Relaxed point defects in Si11Ge12 (Pm-3n)

Each is one defect in a periodic cell, named by the atoms that it adds and removes. Nearby atoms may have rearranged, and its site needn't be the most stable one. Unless it was free, the lattice is the bulk crystal's, which may come from another functional.

One Si vacancy (Ge48Si43, charge -4), loosely relaxed in r2SCAN+rVV10:
91
Lattice="10.3555 10.3555 0 10.3555 0 -10.3555 0 10.3555 -10.3555" pbc="T T T"
Si 18.787 18.809 -18.789
Si 12.249 12.186 -18.716
Ge 15.53 14.277 -18.695
Ge 15.524 16.758 -18.725
Ge 9.179 10.36 -17.528
Si 17.439 17.451 -17.452
Si 13.655 13.524 -17.378
Ge 11.685 10.351 -17.16
Ge 12.366 15.478 -16.775
Ge 18.726 15.543 -16.772
Si 7.779 10.361 -15.533
Ge 14.236 11.989 -15.539
Ge 16.731 12.353 -15.535
Ge 14.284 18.701 -15.533
Ge 16.761 18.722 -15.531
Ge 12.366 15.475 -14.297
Ge 18.725 15.541 -14.293
Ge 11.68 10.338 -13.904
Si 13.639 7.182 -13.686
Si 13.653 13.518 -13.696
Si 7.081 7.093 -13.612
Si 7.088 13.622 -13.608
Si 17.468 13.615 -13.624
Si 13.602 17.423 -13.611
Ge 9.175 10.355 -13.538
Si 10.365 5.187 -12.943
Si 10.365 15.522 -12.948
Si 12.249 12.177 -12.358
Ge 15.527 14.273 -12.376
Si 8.429 8.45 -12.275
Si 12.234 8.505 -12.349
Si 8.437 12.268 -12.283
Si 18.812 12.285 -12.27
Ge 15.521 16.753 -12.339
Si 12.273 18.783 -12.26
Ge 10.373 3.195 -11.578
Ge 10.361 7.189 -11.608
Ge 10.38 13.512 -11.618
Ge 10.354 17.517 -11.582
Si 15.521 7.771 -10.36
Ge 7.167 9.125 -10.352
Ge 13.521 9.107 -10.396
Ge 17.524 9.125 -10.357
Ge 7.172 11.601 -10.355
Ge 13.529 11.585 -10.399
Ge 17.527 11.602 -10.357
Si 15.531 12.942 -10.366
Si 5.164 7.77 -10.348
Ge 3.164 9.108 -10.314
Ge 3.175 11.586 -10.315
Si 5.178 12.943 -10.348
Ge 10.379 3.162 -9.099
Ge 10.354 7.165 -9.127
Ge 10.375 13.552 -9.138
Ge 10.364 17.548 -9.1
Si 12.275 8.429 -8.451
Si 12.288 12.275 -8.46
Si 8.439 1.915 -8.43
Ge 5.178 3.962 -8.376
Si 8.442 8.444 -8.438
Si 1.88 8.512 -8.356
Si 8.459 12.287 -8.444
Ge 5.153 6.442 -8.339
Si 10.364 5.171 -7.764
Si 10.366 15.545 -7.77
Ge 9.126 10.366 -7.169
Ge 11.603 10.354 -7.184
Si 7.088 3.269 -7.104
Si 7.091 7.111 -7.081
Si 13.603 7.07 -7.101
Si 7.113 13.618 -7.089
Si 13.617 13.637 -7.099
Si 3.283 7.189 -7.02
Ge 2.013 5.226 -6.421
Ge 8.363 5.184 -6.417
Ge 3.94 2.005 -5.179
Ge 6.414 1.992 -5.179
Ge 6.342 8.373 -5.176
Ge 3.823 8.758 -5.173
Si 7.758 10.361 -5.178
Si 12.95 10.351 -5.179
Ge 2.012 5.224 -3.937
Ge 8.364 5.182 -3.939
Si 3.26 3.281 -3.259
Si 7.091 7.109 -3.273
Ge 9.125 10.363 -3.187
Ge 11.602 10.352 -3.173
Ge 5.178 3.959 -1.982
Ge 5.155 6.437 -2.013
Si 1.932 1.917 -1.898
Si 8.443 8.441 -1.916

One Si vacancy (Ge48Si43, charge +1, atomic moments summing to 0.5 μB), relaxed in r2SCAN+rVV10:
91
Lattice="10.3555 10.3555 0 10.3555 0 -10.3555 0 10.3555 -10.3555" pbc="T T T"
Si 18.764 18.8 -18.776
Ge 15.551 14.302 -18.721
Ge 15.52 16.77 -18.731
Si 12.248 12.202 -18.63
Ge 9.026 10.363 -17.486
Si 13.642 13.625 -17.435
Si 17.424 17.445 -17.439
Ge 11.479 10.354 -17.147
Ge 12.341 15.541 -16.768
Ge 18.733 15.551 -16.768
Si 7.643 10.365 -15.533
Ge 14.481 12.436 -15.536
Ge 16.917 12.37 -15.533
Ge 14.251 18.704 -15.533
Ge 16.704 18.699 -15.532
Ge 12.34 15.539 -14.3
Ge 18.731 15.549 -14.297
Ge 11.478 10.35 -13.922
Si 7.067 7.088 -13.625
Si 13.617 7.061 -13.611
Ge 9.026 10.361 -13.58
Si 7.083 13.632 -13.623
Si 13.641 13.624 -13.636
Si 17.493 13.631 -13.586
Si 13.6 17.453 -13.592
Si 10.358 5.18 -12.929
Si 10.36 15.535 -12.931
Si 12.233 8.508 -12.438
Si 12.248 12.201 -12.441
Si 8.407 8.443 -12.289
Si 8.419 12.28 -12.291
Ge 15.549 14.302 -12.347
Ge 15.518 16.771 -12.334
Si 18.819 12.28 -12.24
Si 12.276 18.795 -12.217
Ge 10.354 7.209 -11.646
Ge 10.369 13.506 -11.647
Ge 10.376 3.195 -11.545
Ge 10.362 17.521 -11.543
Ge 13.51 9.123 -10.454
Ge 13.518 11.581 -10.461
Si 15.51 7.781 -10.369
Ge 7.155 9.134 -10.367
Ge 7.162 11.596 -10.363
Si 15.524 12.934 -10.377
Si 5.154 7.782 -10.341
Ge 3.154 9.123 -10.258
Ge 17.511 9.134 -10.343
Ge 3.162 11.581 -10.255
Ge 17.517 11.596 -10.347
Si 5.168 12.934 -10.336
Ge 10.364 7.167 -9.168
Ge 10.378 13.551 -9.167
Ge 10.37 3.151 -9.066
Ge 10.356 17.566 -9.065
Si 12.279 8.441 -8.495
Si 8.458 8.454 -8.477
Si 8.466 12.281 -8.471
Si 12.287 12.264 -8.505
Si 8.42 1.926 -8.42
Ge 5.178 3.939 -8.38
Ge 5.183 6.408 -8.373
Si 1.881 8.51 -8.274
Si 10.362 5.18 -7.782
Si 10.361 15.537 -7.782
Ge 9.167 10.366 -7.214
Ge 11.622 10.354 -7.209
Si 7.083 3.28 -7.088
Si 3.263 7.063 -7.101
Si 7.124 7.097 -7.123
Si 13.6 7.099 -7.12
Si 7.139 13.633 -7.124
Si 13.616 13.598 -7.118
Ge 1.985 5.148 -6.414
Ge 8.375 5.182 -6.413
Ge 3.912 1.999 -5.179
Ge 6.364 2.021 -5.179
Ge 4.132 8.195 -5.177
Ge 6.567 8.377 -5.177
Si 12.926 10.349 -5.179
Si 7.889 10.38 -5.177
Ge 1.983 5.147 -3.944
Ge 8.373 5.181 -3.941
Si 3.259 3.243 -3.241
Si 7.121 7.097 -3.232
Ge 9.165 10.365 -3.141
Ge 11.62 10.352 -3.148
Ge 5.177 3.938 -1.977
Ge 5.182 6.407 -1.982
Si 1.93 1.907 -1.854
Si 8.456 8.452 -1.878

One Si vacancy (Ge48Si43, charge -1, atomic moments summing to 0.5 μB), loosely relaxed in r2SCAN+rVV10:
91
Lattice="10.3555 10.3555 0 10.3555 0 -10.3555 0 10.3555 -10.3555" pbc="T T T"
Si 18.76 18.804 -18.786
Ge 15.549 14.279 -18.696
Ge 15.521 16.755 -18.735
Si 12.252 12.229 -18.648
Ge 9.007 10.372 -17.5
Si 13.689 13.531 -17.361
Si 17.428 17.439 -17.446
Ge 11.45 10.39 -17.173
Ge 12.371 15.481 -16.774
Ge 18.743 15.549 -16.773
Ge 14.413 11.998 -15.578
Si 7.634 10.362 -15.533
Ge 16.856 12.352 -15.546
Ge 14.25 18.688 -15.532
Ge 16.707 18.685 -15.53
Ge 12.374 15.465 -14.308
Ge 18.736 15.543 -14.299
Ge 11.447 10.307 -13.895
Si 13.68 13.489 -13.754
Si 13.673 7.162 -13.692
Si 7.061 7.073 -13.615
Ge 9.006 10.347 -13.566
Si 7.086 13.636 -13.618
Si 17.491 13.616 -13.619
Si 13.598 17.416 -13.599
Si 10.373 5.189 -12.941
Si 10.385 15.514 -12.937
Si 12.254 12.18 -12.454
Si 12.238 8.471 -12.42
Ge 15.528 14.257 -12.397
Si 8.393 8.431 -12.272
Si 8.416 12.275 -12.286
Si 18.818 12.28 -12.258
Ge 15.509 16.738 -12.327
Si 12.283 18.783 -12.23
Ge 10.374 3.198 -11.564
Ge 10.349 7.201 -11.626
Ge 10.381 13.489 -11.645
Ge 10.371 17.511 -11.549
Ge 13.509 11.578 -10.453
Si 15.511 7.771 -10.375
Ge 13.504 9.112 -10.441
Ge 17.51 9.131 -10.356
Ge 7.162 11.595 -10.354
Ge 17.508 11.603 -10.362
Si 15.512 12.947 -10.385
Si 5.146 7.767 -10.328
Ge 3.147 9.121 -10.262
Ge 7.149 9.125 -10.346
Ge 3.158 11.587 -10.27
Si 5.169 12.941 -10.336
Ge 10.386 13.562 -9.161
Ge 10.364 3.155 -9.086
Ge 10.362 7.162 -9.147
Ge 10.368 17.58 -9.064
Si 12.282 8.43 -8.477
Si 8.457 8.45 -8.455
Si 8.475 12.288 -8.465
Si 12.293 12.278 -8.489
Si 8.406 1.935 -8.435
Ge 5.167 3.974 -8.387
Ge 5.167 6.455 -8.317
Si 1.886 8.525 -8.257
Si 10.375 5.168 -7.771
Si 10.385 15.556 -7.773
Ge 9.167 10.37 -7.201
Ge 11.626 10.356 -7.205
Si 7.074 3.294 -7.101
Si 7.126 7.109 -7.09
Si 13.602 7.07 -7.115
Si 7.145 13.625 -7.11
Si 13.612 13.642 -7.114
Si 3.313 7.209 -6.97
Ge 2.021 5.234 -6.407
Ge 8.381 5.185 -6.411
Ge 3.907 2.02 -5.183
Ge 6.365 2.032 -5.182
Ge 6.502 8.379 -5.165
Si 7.864 10.371 -5.178
Si 12.94 10.351 -5.179
Ge 4.051 8.68 -5.13
Ge 2.016 5.215 -3.939
Ge 8.389 5.179 -3.938
Si 3.259 3.276 -3.246
Si 7.134 7.1 -3.249
Ge 9.165 10.361 -3.156
Ge 11.625 10.35 -3.152
Ge 5.179 3.957 -1.976
Ge 5.184 6.431 -2.014
Si 1.936 1.918 -1.873
Si 8.467 8.445 -1.887

One Si vacancy (Ge48Si43, charge -3, atomic moments summing to 0.5 μB), loosely relaxed in r2SCAN+rVV10:
91
Lattice="10.3555 10.3555 0 10.3555 0 -10.3555 0 10.3555 -10.3555" pbc="T T T"
Si 18.772 18.798 -18.791
Ge 15.522 14.268 -18.674
Ge 15.516 16.75 -18.734
Si 12.265 12.175 -18.642
Ge 9.118 10.345 -17.511
Si 17.428 17.444 -17.451
Si 13.672 13.511 -17.313
Ge 11.6 10.288 -17.165
Ge 12.369 15.483 -16.763
Ge 18.726 15.544 -16.766
Si 7.73 10.361 -15.528
Ge 14.288 11.995 -15.473
Ge 16.767 12.356 -15.522
Ge 14.271 18.7 -15.535
Ge 16.74 18.713 -15.534
Ge 12.361 15.5 -14.289
Ge 18.734 15.547 -14.288
Ge 11.588 10.409 -13.914
Si 13.656 7.2 -13.75
Si 13.674 13.564 -13.694
Si 7.081 7.096 -13.616
Si 7.078 13.632 -13.606
Si 17.484 13.621 -13.61
Si 13.604 17.435 -13.602
Ge 9.113 10.371 -13.543
Si 10.378 5.194 -12.937
Si 10.36 15.529 -12.945
Si 12.244 8.532 -12.432
Si 12.256 12.233 -12.383
Ge 15.544 14.287 -12.365
Si 8.422 8.456 -12.277
Si 8.419 12.28 -12.274
Si 18.823 12.288 -12.257
Ge 15.525 16.763 -12.337
Si 12.275 18.788 -12.245
Ge 10.383 3.2 -11.557
Ge 10.375 7.218 -11.636
Ge 10.365 13.52 -11.619
Ge 10.353 17.519 -11.575
Si 15.508 7.768 -10.376
Ge 7.165 9.129 -10.35
Ge 13.509 9.117 -10.439
Ge 17.514 9.122 -10.361
Ge 13.524 11.59 -10.426
Ge 17.527 11.596 -10.354
Si 15.533 12.938 -10.371
Si 5.166 7.772 -10.344
Ge 3.159 9.103 -10.29
Ge 3.162 11.577 -10.277
Ge 7.159 11.604 -10.348
Si 5.163 12.946 -10.333
Ge 10.392 3.137 -9.073
Ge 10.367 7.16 -9.149
Ge 10.373 13.549 -9.142
Ge 10.355 17.542 -9.096
Si 12.283 8.431 -8.474
Si 12.29 12.27 -8.477
Si 8.436 1.907 -8.423
Ge 5.184 3.947 -8.377
Ge 5.181 6.421 -8.353
Si 8.457 8.442 -8.45
Si 8.458 12.284 -8.444
Si 1.892 8.456 -8.334
Si 10.378 5.165 -7.771
Si 10.363 15.538 -7.769
Ge 9.137 10.363 -7.177
Ge 11.61 10.351 -7.195
Si 7.092 3.266 -7.097
Si 7.113 7.103 -7.092
Si 13.602 7.073 -7.108
Si 7.119 13.617 -7.084
Si 13.619 13.623 -7.107
Si 3.308 7.133 -7.036
Ge 2.009 5.2 -6.427
Ge 8.377 5.178 -6.418
Ge 3.889 8.724 -5.254
Ge 3.93 2.006 -5.176
Ge 6.397 2.003 -5.173
Ge 6.384 8.37 -5.19
Si 7.784 10.362 -5.177
Si 12.941 10.351 -5.178
Ge 2.015 5.225 -3.949
Ge 8.365 5.182 -3.942
Si 3.257 3.279 -3.251
Si 7.1 7.111 -3.277
Ge 9.135 10.366 -3.177
Ge 11.606 10.355 -3.162
Ge 5.169 3.966 -1.974
Ge 5.152 6.449 -2.035
Si 1.935 1.916 -1.878
Si 8.444 8.444 -1.912

One interstitial Ge atom (Ge49Si44, charge +2), loosely relaxed in r2SCAN+rVV10:
93
Lattice="10.3555 10.3555 0 10.3555 0 -10.3555 0 10.3555 -10.3555" pbc="T T T"
Si 18.797 18.743 -18.851
Si 12.315 12.293 -18.804
Ge 15.558 14.307 -18.734
Ge 15.538 16.773 -18.734
Ge 9.083 10.292 -17.513
Ge 11.639 10.277 -17.511
Si 13.656 13.634 -17.44
Si 17.452 17.444 -17.448
Ge 10.367 12.685 -17.063
Ge 12.358 15.543 -16.768
Ge 18.727 15.532 -16.775
Ge 16.779 12.343 -15.551
Si 12.974 10.338 -15.507
Si 7.741 10.352 -15.511
Ge 14.315 12.339 -15.537
Ge 14.294 18.71 -15.546
Ge 16.756 18.708 -15.537
Ge 12.347 15.517 -14.303
Ge 18.718 15.53 -14.31
Si 7.087 7.086 -13.626
Si 13.609 7.076 -13.62
Si 7.096 13.613 -13.617
Si 13.621 13.604 -13.625
Si 17.445 13.615 -13.631
Si 13.616 17.431 -13.632
Ge 11.585 10.343 -13.542
Ge 9.121 10.355 -13.54
Si 10.356 5.186 -12.968
Si 10.355 15.51 -12.958
Ge 15.537 14.293 -12.356
Ge 15.526 16.756 -12.358
Si 8.432 8.434 -12.281
Si 12.268 8.423 -12.281
Si 18.776 12.243 -12.31
Si 8.439 12.271 -12.277
Si 12.276 12.258 -12.278
Si 12.262 18.772 -12.302
Ge 10.358 3.138 -11.702
Ge 10.347 7.164 -11.6
Ge 10.36 13.529 -11.599
Ge 10.351 17.505 -11.62
Si 5.184 7.758 -10.373
Si 15.521 7.761 -10.367
Ge 3.194 9.094 -10.396
Ge 7.167 9.121 -10.368
Ge 13.543 9.113 -10.37
Ge 17.525 9.1 -10.382
Ge 3.203 11.555 -10.406
Ge 7.168 11.582 -10.361
Ge 13.546 11.575 -10.366
Ge 17.507 11.562 -10.399
Si 5.184 12.941 -10.358
Si 15.532 12.945 -10.359
Ge 10.354 3.264 -9.191
Ge 10.361 17.479 -9.155
Ge 10.345 7.198 -9.138
Ge 10.362 13.528 -9.135
Si 1.93 8.374 -8.5
Si 12.272 8.436 -8.456
Si 12.275 12.259 -8.456
Si 8.4 1.94 -8.444
Ge 5.164 3.951 -8.377
Ge 5.169 6.412 -8.377
Si 8.427 8.452 -8.445
Si 8.445 12.27 -8.448
Si 10.353 5.225 -7.751
Si 10.358 15.511 -7.777
Ge 11.589 10.346 -7.185
Ge 9.123 10.361 -7.179
Si 7.071 3.287 -7.087
Si 3.256 7.079 -7.092
Si 7.077 7.107 -7.105
Si 13.622 7.098 -7.116
Si 7.108 13.618 -7.108
Si 13.616 13.603 -7.1
Ge 1.986 5.16 -6.422
Ge 8.351 5.194 -6.409
Ge 3.946 1.976 -5.192
Ge 6.409 1.991 -5.179
Ge 3.948 8.346 -5.178
Ge 6.41 8.362 -5.182
Si 12.948 10.337 -5.202
Si 7.765 10.355 -5.197
Ge 1.993 5.162 -3.956
Ge 8.362 5.174 -3.942
Si 3.273 3.25 -3.281
Si 7.082 7.086 -3.272
Ge 9.122 10.333 -3.215
Ge 11.586 10.323 -3.221
Si 1.933 1.877 -1.957
Ge 5.178 3.937 -1.996
Ge 5.169 6.403 -1.996
Si 8.442 8.427 -1.937

One interstitial Ge atom (Ge49Si44, charge -2), relaxed in r2SCAN+rVV10:
93
Lattice="10.3555 10.3555 0 10.3555 0 -10.3555 0 10.3555 -10.3555" pbc="T T T"
Si 12.283 12.325 -18.829
Si 18.8 18.81 -18.797
Ge 15.551 14.313 -18.713
Ge 15.537 16.778 -18.714
Ge 11.606 10.356 -17.559
Ge 9.145 10.366 -17.527
Si 13.633 13.63 -17.479
Si 17.46 17.458 -17.454
Ge 12.36 15.532 -16.792
Ge 18.73 15.539 -16.775
Si 12.942 10.347 -15.556
Ge 14.3 12.349 -15.55
Si 7.776 10.366 -15.539
Ge 16.772 12.354 -15.548
Ge 14.302 18.717 -15.536
Ge 16.774 18.723 -15.537
Ge 12.348 15.526 -14.312
Ge 18.745 15.547 -14.305
Si 7.095 7.094 -13.626
Si 13.616 7.091 -13.615
Ge 11.591 10.343 -13.555
Si 7.121 13.62 -13.616
Si 13.621 13.607 -13.628
Si 17.467 13.628 -13.63
Si 13.619 17.436 -13.618
Ge 9.116 10.36 -13.537
Si 10.382 5.179 -12.936
Si 10.361 15.531 -12.947
Ge 15.543 14.288 -12.364
Ge 15.538 16.753 -12.361
Si 8.431 8.442 -12.267
Si 12.259 8.424 -12.278
Si 8.438 12.269 -12.26
Si 12.274 12.259 -12.281
Si 18.773 12.265 -12.271
Si 12.281 18.773 -12.266
Ge 10.335 3.193 -11.631
Ge 10.348 7.161 -11.587
Ge 10.36 13.533 -11.597
Ge 10.351 17.524 -11.596
Ge 12.735 4.233 -10.379
Si 5.162 7.719 -10.358
Si 15.524 7.765 -10.358
Ge 3.215 9.087 -10.36
Ge 7.147 9.111 -10.358
Ge 13.531 9.104 -10.359
Ge 17.52 9.119 -10.359
Ge 3.187 11.608 -10.363
Ge 7.121 11.598 -10.359
Ge 13.54 11.581 -10.362
Ge 17.499 11.582 -10.36
Si 15.529 12.946 -10.361
Si 5.121 12.987 -10.363
Ge 10.344 3.198 -9.092
Ge 10.349 7.165 -9.129
Ge 10.362 13.537 -9.124
Ge 10.352 17.527 -9.121
Si 8.424 1.914 -8.454
Si 1.928 8.42 -8.452
Si 8.44 12.272 -8.46
Ge 5.19 3.934 -8.358
Ge 5.183 6.399 -8.356
Si 8.43 8.445 -8.448
Si 12.261 8.429 -8.44
Si 12.276 12.264 -8.443
Si 10.382 5.183 -7.782
Si 10.363 15.534 -7.772
Ge 11.592 10.349 -7.166
Ge 9.117 10.363 -7.181
Si 7.113 3.273 -7.094
Si 3.263 7.082 -7.1
Si 7.096 7.096 -7.088
Si 13.618 7.097 -7.103
Si 7.12 13.624 -7.107
Si 13.625 13.608 -7.094
Ge 1.993 5.169 -6.408
Ge 8.388 5.192 -6.414
Ge 3.948 1.99 -5.174
Ge 6.419 1.996 -5.175
Ge 3.944 8.362 -5.181
Ge 6.417 8.367 -5.176
Si 12.942 10.346 -5.165
Si 7.773 10.367 -5.179
Ge 2.004 5.172 -3.928
Ge 8.375 5.182 -3.944
Si 7.102 7.1 -3.261
Si 3.277 3.27 -3.247
Ge 9.144 10.361 -3.195
Ge 11.605 10.352 -3.161
Ge 5.196 3.954 -2.013
Ge 5.179 6.42 -2.003
Si 1.924 1.97 -1.896
Si 8.444 8.451 -1.921

One interstitial Ge atom (Ge49Si44, charge -1, atomic moments summing to 1.2 μB), loosely relaxed in r2SCAN+rVV10:
93
Lattice="10.3555 10.3555 0 10.3555 0 -10.3555 0 10.3555 -10.3555" pbc="T T T"
Si 12.275 12.3 -18.822
Si 18.795 18.799 -18.797
Ge 15.55 14.312 -18.72
Ge 15.537 16.77 -18.722
Ge 9.125 10.359 -17.525
Ge 11.598 10.359 -17.543
Si 13.63 13.62 -17.466
Si 17.456 17.454 -17.447
Ge 12.35 15.525 -16.787
Ge 18.729 15.536 -16.768
Si 12.942 10.348 -15.544
Si 7.769 10.358 -15.533
Ge 14.303 12.344 -15.544
Ge 16.775 12.346 -15.545
Ge 14.293 18.714 -15.54
Ge 16.766 18.719 -15.535
Ge 12.344 15.525 -14.311
Ge 18.724 15.537 -14.297
Si 7.089 7.094 -13.619
Si 13.614 7.083 -13.614
Si 7.118 13.615 -13.626
Si 13.618 13.609 -13.629
Si 17.45 13.617 -13.624
Si 13.611 17.442 -13.622
Ge 11.591 10.344 -13.546
Ge 9.119 10.356 -13.539
Si 10.357 5.172 -12.935
Si 10.36 15.531 -12.946
Ge 15.533 14.296 -12.356
Ge 15.527 16.762 -12.353
Si 8.436 8.439 -12.268
Si 12.267 8.427 -12.276
Si 8.441 12.271 -12.268
Si 12.274 12.261 -12.277
Si 18.774 12.26 -12.287
Si 12.27 18.788 -12.275
Ge 10.339 3.185 -11.593
Ge 10.352 7.162 -11.59
Ge 10.362 13.54 -11.595
Ge 10.35 17.522 -11.594
Ge 12.97 4.396 -10.366
Si 5.171 7.757 -10.36
Si 15.528 7.759 -10.361
Ge 3.194 9.109 -10.361
Ge 7.164 9.125 -10.359
Ge 13.541 9.108 -10.359
Ge 17.525 9.119 -10.358
Ge 3.191 11.604 -10.362
Ge 7.145 11.598 -10.359
Ge 13.543 11.58 -10.362
Ge 17.516 11.586 -10.359
Si 15.535 12.944 -10.362
Si 5.158 12.989 -10.361
Ge 10.339 3.185 -9.126
Ge 10.353 7.163 -9.126
Ge 10.364 13.541 -9.126
Ge 10.352 17.523 -9.125
Si 8.444 12.272 -8.453
Si 8.419 1.907 -8.432
Ge 5.179 3.942 -8.368
Ge 5.172 6.409 -8.367
Si 1.917 8.434 -8.444
Si 8.435 8.44 -8.449
Si 12.268 8.429 -8.443
Si 12.275 12.263 -8.445
Si 10.36 5.173 -7.783
Si 10.362 15.533 -7.773
Ge 11.592 10.346 -7.173
Ge 9.119 10.358 -7.181
Si 7.092 3.264 -7.096
Si 3.256 7.088 -7.097
Si 7.09 7.093 -7.098
Si 13.616 7.086 -7.107
Si 7.119 13.619 -7.097
Si 13.621 13.61 -7.094
Ge 1.99 5.171 -6.411
Ge 8.369 5.181 -6.42
Ge 3.947 1.987 -5.18
Ge 6.418 1.988 -5.177
Ge 3.937 8.36 -5.179
Ge 6.41 8.363 -5.183
Si 12.942 10.347 -5.177
Si 7.769 10.358 -5.185
Ge 1.991 5.168 -3.935
Ge 8.373 5.179 -3.95
Si 3.273 3.264 -3.259
Si 7.098 7.098 -3.271
Ge 9.125 10.356 -3.194
Ge 11.597 10.357 -3.177
Ge 5.195 3.953 -2.004
Ge 5.179 6.411 -1.999
Si 1.919 1.945 -1.902
Si 8.438 8.442 -1.92

One interstitial Si atom (Ge48Si45, charge +4), relaxed in r2SCAN+rVV10:
93
Lattice="10.3555 10.3555 0 10.3555 0 -10.3555 0 10.3555 -10.3555" pbc="T T T"
Si 10.369 11.075 -19.652
Si 12.347 12.31 -18.828
Si 18.777 18.79 -18.82
Ge 15.539 14.32 -18.733
Ge 15.518 16.772 -18.72
Ge 9.084 10.316 -17.487
Ge 11.614 10.302 -17.484
Si 13.642 13.666 -17.407
Si 17.432 17.463 -17.443
Ge 18.716 15.559 -16.764
Ge 12.35 15.563 -16.731
Si 7.727 10.41 -15.471
Si 12.985 10.392 -15.473
Ge 14.326 12.372 -15.513
Ge 16.783 12.37 -15.534
Ge 14.297 18.757 -15.532
Ge 16.759 18.755 -15.534
Ge 12.338 15.554 -14.282
Ge 18.718 15.564 -14.311
Si 7.097 7.124 -13.619
Si 13.61 7.109 -13.619
Si 13.63 13.648 -13.607
Si 7.101 13.655 -13.612
Si 17.45 13.657 -13.623
Si 13.628 17.469 -13.615
Ge 9.13 10.394 -13.523
Ge 11.578 10.387 -13.52
Si 10.353 5.219 -12.977
Si 10.353 15.558 -12.94
Ge 15.538 16.785 -12.353
Si 8.441 8.475 -12.265
Si 12.264 8.47 -12.27
Si 8.445 12.312 -12.267
Si 12.274 12.303 -12.264
Si 18.788 12.301 -12.286
Ge 15.543 14.336 -12.345
Si 12.259 18.829 -12.285
Ge 10.363 3.216 -11.646
Ge 10.35 7.177 -11.586
Ge 10.361 13.574 -11.579
Ge 10.344 17.543 -11.594
Si 5.188 7.797 -10.355
Si 15.518 7.798 -10.359
Ge 3.195 9.136 -10.372
Ge 17.507 9.149 -10.369
Ge 7.17 9.158 -10.351
Ge 13.538 9.151 -10.352
Ge 3.228 11.597 -10.401
Ge 7.179 11.615 -10.356
Ge 13.54 11.609 -10.355
Ge 17.487 11.608 -10.396
Si 5.206 12.967 -10.366
Si 15.52 12.973 -10.363
Ge 10.368 3.325 -9.18
Ge 10.351 7.187 -9.127
Ge 10.363 13.563 -9.124
Ge 10.342 17.509 -9.139
Si 8.384 1.962 -8.477
Si 1.917 8.424 -8.468
Ge 5.191 3.971 -8.37
Ge 5.19 6.422 -8.365
Si 8.439 8.483 -8.437
Si 12.262 8.475 -8.432
Si 8.441 12.302 -8.44
Si 12.277 12.293 -8.442
Si 10.346 15.543 -7.759
Si 10.361 5.245 -7.698
Ge 9.125 10.395 -7.167
Ge 11.576 10.385 -7.17
Si 7.099 3.328 -7.058
Si 3.268 7.087 -7.1
Si 7.098 7.125 -7.09
Si 13.619 7.118 -7.094
Si 7.093 13.649 -7.098
Si 13.635 13.638 -7.094
Ge 1.974 5.179 -6.412
Ge 8.371 5.23 -6.374
Ge 3.946 2.005 -5.181
Ge 6.403 2.032 -5.167
Ge 3.943 8.383 -5.19
Ge 6.409 8.404 -5.178
Si 7.766 10.388 -5.182
Si 12.943 10.38 -5.184
Ge 1.984 5.191 -3.958
Ge 8.367 5.214 -3.923
Si 3.281 3.292 -3.274
Si 7.09 7.128 -3.26
Ge 9.125 10.391 -3.199
Ge 11.577 10.382 -3.197
Ge 5.184 3.977 -1.997
Ge 5.172 6.427 -1.998
Si 1.931 1.936 -1.934
Si 8.438 8.486 -1.92

One interstitial Si atom (Ge48Si45, charge -2), relaxed in r2SCAN+rVV10:
93
Lattice="10.3555 10.3555 0 10.3555 0 -10.3555 0 10.3555 -10.3555" pbc="T T T"
Si 12.294 12.253 -18.794
Si 18.811 18.748 -18.78
Ge 15.56 14.255 -18.687
Ge 15.541 16.72 -18.682
Ge 9.134 10.321 -17.534
Ge 11.599 10.329 -17.508
Si 13.629 13.595 -17.42
Si 17.464 17.413 -17.423
Ge 12.333 15.499 -16.747
Ge 18.748 15.509 -16.733
Si 7.8 10.335 -15.528
Si 12.971 10.322 -15.526
Ge 14.328 12.319 -15.508
Ge 16.804 12.322 -15.499
Ge 14.316 18.692 -15.515
Ge 16.787 18.696 -15.513
Ge 12.373 15.505 -14.276
Ge 18.736 15.512 -14.255
Si 7.111 7.076 -13.591
Si 13.64 7.058 -13.6
Si 7.134 13.585 -13.597
Si 13.64 13.591 -13.593
Si 17.473 13.601 -13.57
Si 13.634 17.428 -13.592
Ge 9.152 10.33 -13.53
Ge 11.627 10.318 -13.524
Si 10.374 5.147 -12.913
Si 10.381 15.504 -12.922
Si 12.304 8.407 -12.26
Si 8.478 12.245 -12.252
Ge 15.568 14.276 -12.324
Ge 15.55 16.742 -12.326
Si 12.284 18.765 -12.251
Si 8.472 8.412 -12.249
Si 12.31 12.231 -12.24
Si 18.814 12.283 -12.217
Ge 10.385 7.141 -11.572
Ge 10.394 13.513 -11.568
Ge 10.374 17.491 -11.569
Ge 10.378 3.175 -11.547
Si 5.205 7.736 -10.334
Si 15.546 7.706 -10.33
Ge 3.214 9.085 -10.338
Ge 7.205 9.087 -10.334
Ge 13.578 9.082 -10.334
Ge 17.525 9.071 -10.331
Ge 3.226 11.552 -10.33
Ge 7.209 11.56 -10.334
Ge 13.601 11.563 -10.333
Ge 17.558 11.556 -10.32
Si 5.217 12.906 -10.334
Si 15.624 12.935 -10.334
Ge 8.028 4.345 -10.04
Si 10.393 3.155 -9.059
Ge 10.388 7.129 -9.112
Ge 10.39 13.516 -9.096
Ge 10.376 17.493 -9.099
Si 8.492 1.953 -8.448
Si 1.933 8.414 -8.417
Si 8.479 8.401 -8.424
Si 12.301 8.401 -8.412
Si 8.477 12.243 -8.411
Si 12.302 12.231 -8.434
Ge 5.201 3.903 -8.339
Ge 5.202 6.379 -8.347
Si 10.338 5.118 -7.799
Si 10.381 15.508 -7.742
Ge 11.625 10.313 -7.15
Si 7.129 3.246 -7.113
Si 13.628 7.048 -7.066
Si 3.28 7.07 -7.081
Si 7.118 7.067 -7.087
Ge 9.152 10.322 -7.143
Si 7.129 13.585 -7.068
Si 13.632 13.586 -7.078
Ge 2.017 5.15 -6.392
Ge 8.384 5.15 -6.426
Ge 3.978 1.961 -5.162
Ge 6.449 1.977 -5.166
Ge 3.972 8.336 -5.161
Ge 6.442 8.328 -5.16
Si 7.8 10.327 -5.142
Si 12.968 10.325 -5.149
Ge 2.01 5.143 -3.923
Ge 8.402 5.152 -3.937
Si 3.284 3.229 -3.246
Si 7.119 7.054 -3.237
Ge 11.602 10.326 -3.16
Ge 9.134 10.337 -3.133
Ge 5.21 3.9 -1.98
Ge 5.193 6.367 -1.975
Si 1.953 1.885 -1.878
Si 8.454 8.401 -1.877
